Relaxed surfaces of MgGe64 (P-43m)

Miller indices refer to the conventional cell with roughly a = 11.6 Å. A slab's termination, or an adsorbate's site, needn't be the most stable one. Unless it was free, the lattice is the bulk crystal's, which may come from another functional.

A (111) slab with CO added as an adsorbate (1 C, 128 Ge, 2 Mg and 1 O atoms), relaxed in RPBE with the first 97 atoms held:
132
Lattice="16.566 0 0 8.283 14.3466 0 0 0 25.5003" pbc="T T F"
Ge 4.155 2.399 5.528
Ge 12.411 2.399 5.528
Ge 8.283 9.549 5.528
Ge 16.566 9.564 5.457
Ge 8.283 2.472 5.635
Ge 6.282 5.937 5.635
Ge 10.284 5.937 5.635
Ge 16.566 2.4 5.906
Ge 10.362 13.147 5.906
Ge 22.771 13.147 5.906
Ge 14.498 5.934 6.515
Ge 18.635 5.934 6.515
Ge 12.387 9.588 6.515
Ge 20.745 9.588 6.515
Ge 14.456 13.171 6.515
Ge 18.676 13.171 6.515
Ge 0 0 6.712
Ge 6.106 3.525 6.715
Ge 10.46 3.525 6.715
Ge 8.283 7.296 6.715
Ge 4.048 0.127 6.757
Ge 12.518 0.127 6.757
Ge 8.283 0.165 6.776
Ge 2.134 3.442 6.757
Ge 14.432 3.442 6.757
Ge 4.284 7.091 6.776
Ge 12.282 7.091 6.776
Ge 16.566 7.331 6.775
Ge 14.632 10.681 6.775
Ge 18.5 10.681 6.775
Ge 6.369 10.777 6.757
Ge 10.197 10.777 6.757
Mg 8.283 4.782 7.561
Ge 0 0 9.323
Ge 4.142 0.001 9.336
Ge 12.425 0.001 9.336
Ge 2.071 3.586 9.336
Ge 14.495 3.586 9.336
Ge 12.435 7.179 9.339
Ge 16.566 7.179 9.339
Ge 20.697 7.179 9.339
Ge 6.213 10.76 9.336
Ge 10.353 10.76 9.336
Ge 14.5 10.757 9.339
Ge 18.632 10.757 9.339
Ge 16.566 14.335 9.339
Ge 6.183 3.57 9.359
Ge 10.383 3.57 9.359
Ge 8.283 7.207 9.359
Ge 2.065 1.192 10.159
Ge 6.218 1.174 10.185
Ge 10.348 1.174 10.185
Ge 14.501 1.192 10.159
Ge 4.126 4.798 10.185
Ge 12.44 4.798 10.185
Ge 16.566 4.79 10.151
Ge 6.191 8.375 10.185
Ge 10.375 8.375 10.185
Ge 14.499 8.371 10.182
Ge 18.633 8.371 10.182
Ge 8.283 11.962 10.159
Ge 12.431 11.951 10.151
Ge 16.566 11.951 10.182
Ge 20.701 11.951 10.151
Ge 8.283 4.782 10.327
Ge 2.1 1.212 12.693
Ge 6.212 1.196 12.716
Ge 10.355 1.196 12.716
Ge 14.466 1.212 12.693
Ge 4.142 4.781 12.716
Ge 12.425 4.781 12.716
Ge 16.566 4.905 12.673
Ge 6.213 8.369 12.716
Ge 10.353 8.369 12.716
Ge 14.5 8.372 12.713
Ge 18.632 8.372 12.713
Ge 8.283 11.922 12.693
Ge 12.531 11.894 12.673
Ge 20.601 11.894 12.673
Ge 16.566 11.95 12.713
Ge 8.283 4.782 12.847
Ge 16.566 2.529 13.513
Ge 10.474 13.082 13.513
Ge 22.658 13.082 13.513
Ge 4.157 2.4 13.576
Ge 8.283 2.366 13.579
Ge 12.409 2.4 13.576
Ge 6.191 5.99 13.579
Ge 10.375 5.99 13.579
Ge 14.474 5.998 13.568
Ge 18.658 5.998 13.568
Ge 8.283 9.546 13.576
Ge 12.431 9.536 13.568
Ge 20.701 9.536 13.568
Ge 16.566 9.564 13.557
Ge 14.524 13.159 13.568
Ge 18.608 13.159 13.568
Mg 0.028 0.013 14.611
Ge 3.948 2.272 16.137
Ge 12.601 2.283 16.138
Ge 14.492 5.779 16.129
Ge 18.559 5.767 16.116
Ge 6.401 5.994 16.126
Ge 8.43 9.484 16.137
Ge 12.251 9.656 16.149
Ge 16.727 9.667 16.115
Ge 20.595 9.739 16.11
Ge 10.398 13.12 16.148
Ge 18.801 13.052 16.127
Ge 14.325 13.234 16.137
Ge 8.27 2.391 16.152
Ge 16.554 2.445 16.166
Ge 10.209 6.043 16.172
Ge 22.721 13.275 16.179
Ge 6.3 10.78 16.349
Ge 12.43 7.172 16.408
Ge 16.531 7.195 16.44
Ge 14.489 10.747 16.398
Ge 16.612 14.238 16.396
Ge 10.474 3.566 16.488
Ge 20.7 7.179 16.511
Ge 6.069 3.549 16.583
Ge 0.041 0.015 17.31
Ge 4.047 0.001 17.32
Ge 12.388 0.002 17.307
Ge 2.031 3.501 17.325
Ge 14.519 3.506 17.33
Ge 10.273 10.839 17.316
Ge 8.26 7.23 17.4
Ge 18.636 10.813 17.412
C 20.678 7.185 18.52
O 20.659 7.19 19.672

A (111) slab (128 Ge and 2 Mg atoms), relaxed in RPBE with the first 97 atoms held:
130
Lattice="16.566 0 0 8.283 14.3466 0 0 0 25.5003" pbc="T T F"
Ge 4.155 2.399 5.528
Ge 12.411 2.399 5.528
Ge 8.283 9.549 5.528
Ge 16.566 9.564 5.457
Ge 8.283 2.472 5.635
Ge 6.282 5.937 5.635
Ge 10.284 5.937 5.635
Ge 16.566 2.4 5.906
Ge 10.362 13.147 5.906
Ge 22.771 13.147 5.906
Ge 14.498 5.934 6.515
Ge 18.635 5.934 6.515
Ge 12.387 9.588 6.515
Ge 20.745 9.588 6.515
Ge 14.456 13.171 6.515
Ge 18.676 13.171 6.515
Ge 0 0 6.712
Ge 6.106 3.525 6.715
Ge 10.46 3.525 6.715
Ge 8.283 7.296 6.715
Ge 4.048 0.127 6.757
Ge 12.518 0.127 6.757
Ge 8.283 0.165 6.776
Ge 2.134 3.442 6.757
Ge 14.432 3.442 6.757
Ge 4.284 7.091 6.776
Ge 12.282 7.091 6.776
Ge 16.566 7.331 6.775
Ge 14.632 10.681 6.775
Ge 18.5 10.681 6.775
Ge 6.369 10.777 6.757
Ge 10.197 10.777 6.757
Mg 8.283 4.782 7.561
Ge 0 0 9.323
Ge 4.142 0.001 9.336
Ge 12.425 0.001 9.336
Ge 2.071 3.586 9.336
Ge 14.495 3.586 9.336
Ge 12.435 7.179 9.339
Ge 16.566 7.179 9.339
Ge 20.697 7.179 9.339
Ge 6.213 10.76 9.336
Ge 10.353 10.76 9.336
Ge 14.5 10.757 9.339
Ge 18.632 10.757 9.339
Ge 16.566 14.335 9.339
Ge 6.183 3.57 9.359
Ge 10.383 3.57 9.359
Ge 8.283 7.207 9.359
Ge 2.065 1.192 10.159
Ge 6.218 1.174 10.185
Ge 10.348 1.174 10.185
Ge 14.501 1.192 10.159
Ge 4.126 4.798 10.185
Ge 12.44 4.798 10.185
Ge 16.566 4.79 10.151
Ge 6.191 8.375 10.185
Ge 10.375 8.375 10.185
Ge 14.499 8.371 10.182
Ge 18.633 8.371 10.182
Ge 8.283 11.962 10.159
Ge 12.431 11.951 10.151
Ge 16.566 11.951 10.182
Ge 20.701 11.951 10.151
Ge 8.283 4.782 10.327
Ge 2.1 1.212 12.693
Ge 6.212 1.196 12.716
Ge 10.355 1.196 12.716
Ge 14.466 1.212 12.693
Ge 4.142 4.781 12.716
Ge 12.425 4.781 12.716
Ge 16.566 4.905 12.673
Ge 6.213 8.369 12.716
Ge 10.353 8.369 12.716
Ge 14.5 8.372 12.713
Ge 18.632 8.372 12.713
Ge 8.283 11.922 12.693
Ge 12.531 11.894 12.673
Ge 20.601 11.894 12.673
Ge 16.566 11.95 12.713
Ge 8.283 4.782 12.847
Ge 16.566 2.529 13.513
Ge 10.474 13.082 13.513
Ge 22.658 13.082 13.513
Ge 4.157 2.4 13.576
Ge 8.283 2.366 13.579
Ge 12.409 2.4 13.576
Ge 6.191 5.99 13.579
Ge 10.375 5.99 13.579
Ge 14.474 5.998 13.568
Ge 18.658 5.998 13.568
Ge 8.283 9.546 13.576
Ge 12.431 9.536 13.568
Ge 20.701 9.536 13.568
Ge 16.566 9.564 13.557
Ge 14.524 13.159 13.568
Ge 18.608 13.159 13.568
Mg 0.025 0.011 14.611
Ge 3.949 2.268 16.138
Ge 12.606 2.277 16.138
Ge 14.51 5.772 16.131
Ge 18.622 5.797 16.14
Ge 8.425 9.48 16.136
Ge 12.255 9.648 16.146
Ge 16.736 9.661 16.111
Ge 20.594 9.67 16.135
Ge 18.805 13.046 16.127
Ge 10.403 13.121 16.147
Ge 14.333 13.227 16.134
Ge 8.273 2.39 16.155
Ge 16.559 2.437 16.17
Ge 6.352 6.034 16.153
Ge 10.22 6.046 16.174
Ge 22.723 13.26 16.183
Ge 6.287 10.762 16.336
Ge 12.446 7.163 16.396
Ge 16.554 7.185 16.424
Ge 20.704 7.176 16.388
Ge 14.495 10.737 16.384
Ge 16.62 14.235 16.385
Ge 6.066 3.564 16.527
Ge 10.482 3.568 16.471
Ge 0.043 0.007 17.309
Ge 2.034 3.508 17.317
Ge 14.524 3.499 17.334
Ge 10.274 10.836 17.307
Ge 12.341 14.343 17.321
Ge 20.675 14.343 17.308
Ge 8.266 7.228 17.401
Ge 18.641 10.807 17.41

A (111) slab (128 Ge and 2 Mg atoms), relaxed in RPBE with the first 97 atoms held:
130
Lattice="16.566 0 0 8.283 14.3466 0 0 0 25.5003" pbc="T T F"
Ge 0 0 5.7
Ge 4.034 0.037 5.691
Ge 12.533 0.037 5.691
Ge 2.049 3.474 5.691
Ge 14.517 3.474 5.691
Ge 6.299 10.835 5.691
Ge 10.267 10.835 5.691
Ge 6.095 3.519 6.124
Ge 10.471 3.519 6.124
Ge 8.283 7.309 6.124
Ge 16.566 7.106 6.467
Ge 14.437 10.794 6.467
Ge 18.695 10.794 6.467
Ge 12.431 7.177 6.618
Ge 20.701 7.177 6.618
Ge 16.566 14.339 6.618
Ge 16.566 2.433 6.839
Ge 8.283 2.477 6.838
Ge 6.287 5.935 6.838
Ge 10.279 5.935 6.838
Ge 10.39 13.13 6.839
Ge 22.742 13.13 6.839
Ge 3.997 2.307 6.871
Ge 12.569 2.307 6.871
Ge 14.486 5.762 6.862
Ge 18.646 5.762 6.862
Ge 16.566 9.564 6.904
Ge 8.283 9.732 6.871
Ge 12.233 9.664 6.862
Ge 20.899 9.664 6.862
Ge 14.313 13.267 6.862
Ge 18.819 13.267 6.862
Mg 0 0 8.385
Ge 4.157 2.4 9.425
Ge 8.283 2.366 9.421
Ge 12.409 2.4 9.425
Ge 6.191 5.99 9.421
Ge 10.375 5.99 9.421
Ge 14.474 5.998 9.432
Ge 18.658 5.998 9.432
Ge 8.283 9.546 9.425
Ge 12.431 9.536 9.432
Ge 20.701 9.536 9.432
Ge 16.566 9.564 9.443
Ge 14.524 13.159 9.432
Ge 18.608 13.159 9.432
Ge 16.566 2.529 9.487
Ge 10.474 13.082 9.487
Ge 22.658 13.082 9.487
Ge 8.283 4.782 10.153
Ge 2.1 1.212 10.308
Ge 6.212 1.196 10.284
Ge 10.355 1.196 10.284
Ge 14.466 1.212 10.308
Ge 4.142 4.781 10.284
Ge 12.425 4.781 10.284
Ge 16.566 4.905 10.327
Ge 6.213 8.369 10.284
Ge 10.353 8.369 10.284
Ge 14.5 8.372 10.287
Ge 18.632 8.372 10.287
Ge 8.283 11.922 10.308
Ge 12.531 11.894 10.327
Ge 20.601 11.894 10.327
Ge 16.566 11.95 10.287
Ge 8.283 4.782 12.673
Ge 2.065 1.192 12.842
Ge 6.218 1.174 12.816
Ge 10.348 1.174 12.816
Ge 14.501 1.192 12.842
Ge 4.126 4.798 12.816
Ge 12.44 4.798 12.816
Ge 16.566 4.79 12.849
Ge 6.191 8.375 12.816
Ge 10.375 8.375 12.816
Ge 14.499 8.371 12.818
Ge 18.633 8.371 12.818
Ge 8.283 11.962 12.842
Ge 12.431 11.951 12.849
Ge 16.566 11.951 12.818
Ge 20.701 11.951 12.849
Ge 6.183 3.57 13.641
Ge 10.383 3.57 13.641
Ge 8.283 7.207 13.641
Ge 0 0 13.678
Ge 4.142 0.001 13.665
Ge 12.425 0.001 13.665
Ge 2.071 3.586 13.665
Ge 14.495 3.586 13.665
Ge 12.435 7.179 13.661
Ge 16.566 7.179 13.661
Ge 20.697 7.179 13.661
Ge 6.213 10.76 13.665
Ge 10.353 10.76 13.665
Ge 14.5 10.757 13.661
Ge 18.632 10.757 13.661
Ge 16.566 14.335 13.661
Mg 8.282 4.767 15.432
Ge 4.122 0.155 16.244
Ge 8.283 0.163 16.228
Ge 12.441 0.154 16.244
Ge 2.059 3.401 16.24
Ge 14.508 3.403 16.238
Ge 4.272 7.05 16.227
Ge 12.294 7.053 16.226
Ge 16.564 7.303 16.223
Ge 6.344 10.663 16.235
Ge 10.219 10.661 16.236
Ge 14.652 10.658 16.224
Ge 18.477 10.655 16.224
Ge 16.565 0.135 16.28
Ge 6.108 3.508 16.283
Ge 10.458 3.512 16.283
Ge 8.281 7.274 16.291
Ge 14.507 5.887 16.477
Ge 18.622 5.887 16.47
Ge 12.438 9.539 16.529
Ge 20.691 9.536 16.524
Ge 14.485 13.137 16.516
Ge 18.646 13.135 16.521
Ge 10.357 13.121 16.639
Ge 22.773 13.122 16.638
Ge 16.566 2.445 17.427
Ge 8.284 2.466 17.375
Ge 6.276 5.919 17.375
Ge 10.288 5.925 17.373
Ge 4.122 2.438 17.466
Ge 12.444 2.439 17.463
Ge 8.281 9.516 17.516
Ge 16.565 9.53 17.554

A (111) slab with CO2H added as an adsorbate (1 C, 128 Ge, 1 H, 2 Mg and 2 O atoms), relaxed in RPBE with the first 97 atoms held:
134
Lattice="16.566 0 0 8.283 14.3466 0 0 0 25.5003" pbc="T T F"
Ge 0 0 5.7
Ge 4.034 0.037 5.691
Ge 12.533 0.037 5.691
Ge 2.049 3.474 5.691
Ge 14.517 3.474 5.691
Ge 6.299 10.835 5.691
Ge 10.267 10.835 5.691
Ge 6.095 3.519 6.124
Ge 10.471 3.519 6.124
Ge 8.283 7.309 6.124
Ge 16.566 7.106 6.467
Ge 14.437 10.794 6.467
Ge 18.695 10.794 6.467
Ge 12.431 7.177 6.618
Ge 20.701 7.177 6.618
Ge 16.566 14.339 6.618
Ge 16.566 2.433 6.839
Ge 8.283 2.477 6.838
Ge 6.287 5.935 6.838
Ge 10.279 5.935 6.838
Ge 10.39 13.13 6.839
Ge 22.742 13.13 6.839
Ge 3.997 2.307 6.871
Ge 12.569 2.307 6.871
Ge 14.486 5.762 6.862
Ge 18.646 5.762 6.862
Ge 16.566 9.564 6.904
Ge 8.283 9.732 6.871
Ge 12.233 9.664 6.862
Ge 20.899 9.664 6.862
Ge 14.313 13.267 6.862
Ge 18.819 13.267 6.862
Mg 0 0 8.385
Ge 4.157 2.4 9.425
Ge 8.283 2.366 9.421
Ge 12.409 2.4 9.425
Ge 6.191 5.99 9.421
Ge 10.375 5.99 9.421
Ge 14.474 5.998 9.432
Ge 18.658 5.998 9.432
Ge 8.283 9.546 9.425
Ge 12.431 9.536 9.432
Ge 20.701 9.536 9.432
Ge 16.566 9.564 9.443
Ge 14.524 13.159 9.432
Ge 18.608 13.159 9.432
Ge 16.566 2.529 9.487
Ge 10.474 13.082 9.487
Ge 22.658 13.082 9.487
Ge 8.283 4.782 10.153
Ge 2.1 1.212 10.308
Ge 6.212 1.196 10.284
Ge 10.355 1.196 10.284
Ge 14.466 1.212 10.308
Ge 4.142 4.781 10.284
Ge 12.425 4.781 10.284
Ge 16.566 4.905 10.327
Ge 6.213 8.369 10.284
Ge 10.353 8.369 10.284
Ge 14.5 8.372 10.287
Ge 18.632 8.372 10.287
Ge 8.283 11.922 10.308
Ge 12.531 11.894 10.327
Ge 20.601 11.894 10.327
Ge 16.566 11.95 10.287
Ge 8.283 4.782 12.673
Ge 2.065 1.192 12.842
Ge 6.218 1.174 12.816
Ge 10.348 1.174 12.816
Ge 14.501 1.192 12.842
Ge 4.126 4.798 12.816
Ge 12.44 4.798 12.816
Ge 16.566 4.79 12.849
Ge 6.191 8.375 12.816
Ge 10.375 8.375 12.816
Ge 14.499 8.371 12.818
Ge 18.633 8.371 12.818
Ge 8.283 11.962 12.842
Ge 12.431 11.951 12.849
Ge 16.566 11.951 12.818
Ge 20.701 11.951 12.849
Ge 6.183 3.57 13.641
Ge 10.383 3.57 13.641
Ge 8.283 7.207 13.641
Ge 0 0 13.678
Ge 4.142 0.001 13.665
Ge 12.425 0.001 13.665
Ge 2.071 3.586 13.665
Ge 14.495 3.586 13.665
Ge 12.435 7.179 13.661
Ge 16.566 7.179 13.661
Ge 20.697 7.179 13.661
Ge 6.213 10.76 13.665
Ge 10.353 10.76 13.665
Ge 14.5 10.757 13.661
Ge 18.632 10.757 13.661
Ge 16.566 14.335 13.661
Mg 8.302 4.788 15.434
Ge 4.14 0.139 16.208
Ge 12.59 0.088 16.241
Ge 8.321 0.162 16.225
Ge 2.227 3.511 16.239
Ge 14.377 3.495 16.242
Ge 4.318 7.12 16.225
Ge 12.293 7.094 16.229
Ge 16.587 7.362 16.228
Ge 10.23 10.717 16.215
Ge 14.667 10.675 16.229
Ge 18.537 10.693 16.222
Ge 6.384 10.858 16.243
Ge 6.128 3.532 16.288
Ge 10.477 3.531 16.287
Ge 8.301 7.3 16.286
Ge 24.766 14.266 16.264
Ge 14.523 5.978 16.515
Ge 18.66 5.997 16.522
Ge 12.431 9.586 16.525
Ge 20.795 9.623 16.473
Ge 14.514 13.153 16.526
Ge 18.727 13.183 16.475
Ge 16.591 2.389 16.601
Ge 10.396 13.146 16.901
Ge 8.303 2.467 17.366
Ge 6.299 5.944 17.369
Ge 10.298 5.939 17.37
Ge 8.273 9.564 17.445
Ge 22.75 13.137 17.391
Ge 4.194 2.382 17.492
Ge 12.403 2.354 17.472
Ge 16.605 9.584 17.553
C 10.615 13.027 18.953
O 11.417 12.296 19.504
O 9.787 13.877 19.639
H 9.988 13.754 20.594

A (111) slab with CO2H added as an adsorbate (1 C, 128 Ge, 1 H, 2 Mg and 2 O atoms), relaxed in RPBE with the first 97 atoms held:
134
Lattice="16.566 0 0 8.283 14.3466 0 0 0 25.5003" pbc="T T F"
Ge 4.155 2.399 5.528
Ge 12.411 2.399 5.528
Ge 8.283 9.549 5.528
Ge 16.566 9.564 5.457
Ge 8.283 2.472 5.635
Ge 6.282 5.937 5.635
Ge 10.284 5.937 5.635
Ge 16.566 2.4 5.906
Ge 10.362 13.147 5.906
Ge 22.771 13.147 5.906
Ge 14.498 5.934 6.515
Ge 18.635 5.934 6.515
Ge 12.387 9.588 6.515
Ge 20.745 9.588 6.515
Ge 14.456 13.171 6.515
Ge 18.676 13.171 6.515
Ge 0 0 6.712
Ge 6.106 3.525 6.715
Ge 10.46 3.525 6.715
Ge 8.283 7.296 6.715
Ge 4.048 0.127 6.757
Ge 12.518 0.127 6.757
Ge 8.283 0.165 6.776
Ge 2.134 3.442 6.757
Ge 14.432 3.442 6.757
Ge 4.284 7.091 6.776
Ge 12.282 7.091 6.776
Ge 16.566 7.331 6.775
Ge 14.632 10.681 6.775
Ge 18.5 10.681 6.775
Ge 6.369 10.777 6.757
Ge 10.197 10.777 6.757
Mg 8.283 4.782 7.561
Ge 0 0 9.323
Ge 4.142 0.001 9.336
Ge 12.425 0.001 9.336
Ge 2.071 3.586 9.336
Ge 14.495 3.586 9.336
Ge 12.435 7.179 9.339
Ge 16.566 7.179 9.339
Ge 20.697 7.179 9.339
Ge 6.213 10.76 9.336
Ge 10.353 10.76 9.336
Ge 14.5 10.757 9.339
Ge 18.632 10.757 9.339
Ge 16.566 14.335 9.339
Ge 6.183 3.57 9.359
Ge 10.383 3.57 9.359
Ge 8.283 7.207 9.359
Ge 2.065 1.192 10.159
Ge 6.218 1.174 10.185
Ge 10.348 1.174 10.185
Ge 14.501 1.192 10.159
Ge 4.126 4.798 10.185
Ge 12.44 4.798 10.185
Ge 16.566 4.79 10.151
Ge 6.191 8.375 10.185
Ge 10.375 8.375 10.185
Ge 14.499 8.371 10.182
Ge 18.633 8.371 10.182
Ge 8.283 11.962 10.159
Ge 12.431 11.951 10.151
Ge 16.566 11.951 10.182
Ge 20.701 11.951 10.151
Ge 8.283 4.782 10.327
Ge 2.1 1.212 12.693
Ge 6.212 1.196 12.716
Ge 10.355 1.196 12.716
Ge 14.466 1.212 12.693
Ge 4.142 4.781 12.716
Ge 12.425 4.781 12.716
Ge 16.566 4.905 12.673
Ge 6.213 8.369 12.716
Ge 10.353 8.369 12.716
Ge 14.5 8.372 12.713
Ge 18.632 8.372 12.713
Ge 8.283 11.922 12.693
Ge 12.531 11.894 12.673
Ge 20.601 11.894 12.673
Ge 16.566 11.95 12.713
Ge 8.283 4.782 12.847
Ge 16.566 2.529 13.513
Ge 10.474 13.082 13.513
Ge 22.658 13.082 13.513
Ge 4.157 2.4 13.576
Ge 8.283 2.366 13.579
Ge 12.409 2.4 13.576
Ge 6.191 5.99 13.579
Ge 10.375 5.99 13.579
Ge 14.474 5.998 13.568
Ge 18.658 5.998 13.568
Ge 8.283 9.546 13.576
Ge 12.431 9.536 13.568
Ge 20.701 9.536 13.568
Ge 16.566 9.564 13.557
Ge 14.524 13.159 13.568
Ge 18.608 13.159 13.568
Mg 8.31 14.338 14.607
Ge 4.293 2.302 16.136
Ge 8.157 2.475 16.137
Ge 12.57 2.493 16.11
Ge 6.224 5.839 16.149
Ge 14.675 5.895 16.133
Ge 10.362 5.985 16.149
Ge 18.513 6.052 16.141
Ge 16.764 9.461 16.12
Ge 12.321 9.68 16.126
Ge 20.696 9.736 16.138
Ge 8.301 9.79 16.137
Ge 18.668 12.961 16.13
Ge 14.367 13.209 16.145
Ge 16.467 2.407 16.164
Ge 22.851 13.043 16.193
Ge 10.414 13.114 16.151
Ge 2.133 3.548 16.34
Ge 14.607 10.712 16.348
Ge 8.315 0 16.401
Ge 12.452 0.014 16.401
Ge 12.551 7.19 16.383
Ge 20.724 7.243 16.352
Ge 8.247 7.308 16.461
Ge 10.363 3.525 16.816
Ge 4.064 0.013 17.288
Ge 14.522 3.624 17.339
Ge 16.532 7.206 17.344
Ge 6.202 10.72 17.289
Ge 10.335 10.819 17.315
Ge 8.34 14.344 17.32
Ge 6.17 3.568 17.381
Ge 18.637 10.703 17.371
C 10.364 3.373 18.875
O 10.33 2.31 19.464
O 10.406 4.584 19.519
H 10.404 4.387 20.482

A (111) slab (128 Ge and 2 Mg atoms), relaxed in RPBE with the first 97 atoms held:
130
Lattice="16.566 0 0 8.283 14.3466 0 0 0 25.5003" pbc="T T F"
Ge 4.155 2.399 5.528
Ge 12.411 2.399 5.528
Ge 8.283 9.549 5.528
Ge 16.566 9.564 5.457
Ge 8.283 2.472 5.635
Ge 6.282 5.937 5.635
Ge 10.284 5.937 5.635
Ge 16.566 2.4 5.906
Ge 10.362 13.147 5.906
Ge 22.771 13.147 5.906
Ge 14.498 5.934 6.515
Ge 18.635 5.934 6.515
Ge 12.387 9.588 6.515
Ge 20.745 9.588 6.515
Ge 14.456 13.171 6.515
Ge 18.676 13.171 6.515
Ge 0 0 6.712
Ge 6.106 3.525 6.715
Ge 10.46 3.525 6.715
Ge 8.283 7.296 6.715
Ge 4.048 0.127 6.757
Ge 12.518 0.127 6.757
Ge 8.283 0.165 6.776
Ge 2.134 3.442 6.757
Ge 14.432 3.442 6.757
Ge 4.284 7.091 6.776
Ge 12.282 7.091 6.776
Ge 16.566 7.331 6.775
Ge 14.632 10.681 6.775
Ge 18.5 10.681 6.775
Ge 6.369 10.777 6.757
Ge 10.197 10.777 6.757
Mg 8.283 4.782 7.561
Ge 0 0 9.323
Ge 4.142 0.001 9.336
Ge 12.425 0.001 9.336
Ge 2.071 3.586 9.336
Ge 14.495 3.586 9.336
Ge 12.435 7.179 9.339
Ge 16.566 7.179 9.339
Ge 20.697 7.179 9.339
Ge 6.213 10.76 9.336
Ge 10.353 10.76 9.336
Ge 14.5 10.757 9.339
Ge 18.632 10.757 9.339
Ge 16.566 14.335 9.339
Ge 6.183 3.57 9.359
Ge 10.383 3.57 9.359
Ge 8.283 7.207 9.359
Ge 2.065 1.192 10.159
Ge 6.218 1.174 10.185
Ge 10.348 1.174 10.185
Ge 14.501 1.192 10.159
Ge 4.126 4.798 10.185
Ge 12.44 4.798 10.185
Ge 16.566 4.79 10.151
Ge 6.191 8.375 10.185
Ge 10.375 8.375 10.185
Ge 14.499 8.371 10.182
Ge 18.633 8.371 10.182
Ge 8.283 11.962 10.159
Ge 12.431 11.951 10.151
Ge 16.566 11.951 10.182
Ge 20.701 11.951 10.151
Ge 8.283 4.782 10.327
Ge 2.1 1.212 12.693
Ge 6.212 1.196 12.716
Ge 10.355 1.196 12.716
Ge 14.466 1.212 12.693
Ge 4.142 4.781 12.716
Ge 12.425 4.781 12.716
Ge 16.566 4.905 12.673
Ge 6.213 8.369 12.716
Ge 10.353 8.369 12.716
Ge 14.5 8.372 12.713
Ge 18.632 8.372 12.713
Ge 8.283 11.922 12.693
Ge 12.531 11.894 12.673
Ge 20.601 11.894 12.673
Ge 16.566 11.95 12.713
Ge 8.283 4.782 12.847
Ge 16.566 2.529 13.513
Ge 10.474 13.082 13.513
Ge 22.658 13.082 13.513
Ge 4.157 2.4 13.576
Ge 8.283 2.366 13.579
Ge 12.409 2.4 13.576
Ge 6.191 5.99 13.579
Ge 10.375 5.99 13.579
Ge 14.474 5.998 13.568
Ge 18.658 5.998 13.568
Ge 8.283 9.546 13.576
Ge 12.431 9.536 13.568
Ge 20.701 9.536 13.568
Ge 16.566 9.564 13.557
Ge 14.524 13.159 13.568
Ge 18.608 13.159 13.568
Mg 8.306 14.338 14.6
Ge 4.303 2.314 16.131
Ge 12.438 2.588 16.129
Ge 6.243 5.853 16.148
Ge 14.655 5.904 16.134
Ge 18.513 6.054 16.141
Ge 16.764 9.473 16.119
Ge 12.322 9.677 16.125
Ge 20.687 9.745 16.137
Ge 8.296 9.786 16.133
Ge 18.668 13.016 16.122
Ge 14.387 13.232 16.142
Ge 16.452 2.414 16.155
Ge 8.292 2.574 16.166
Ge 10.37 5.864 16.17
Ge 10.409 13.124 16.151
Ge 22.834 13.056 16.183
Ge 8.316 0.086 16.348
Ge 12.459 0.091 16.336
Ge 2.129 3.545 16.325
Ge 12.51 7.176 16.345
Ge 20.731 7.248 16.347
Ge 14.607 10.728 16.34
Ge 8.306 7.293 16.386
Ge 0.05 0.006 17.311
Ge 4.07 0.022 17.271
Ge 10.373 3.549 17.315
Ge 6.207 3.558 17.33
Ge 14.487 3.608 17.292
Ge 16.524 7.211 17.331
Ge 6.199 10.727 17.278
Ge 10.335 10.823 17.299
Ge 18.632 10.743 17.351
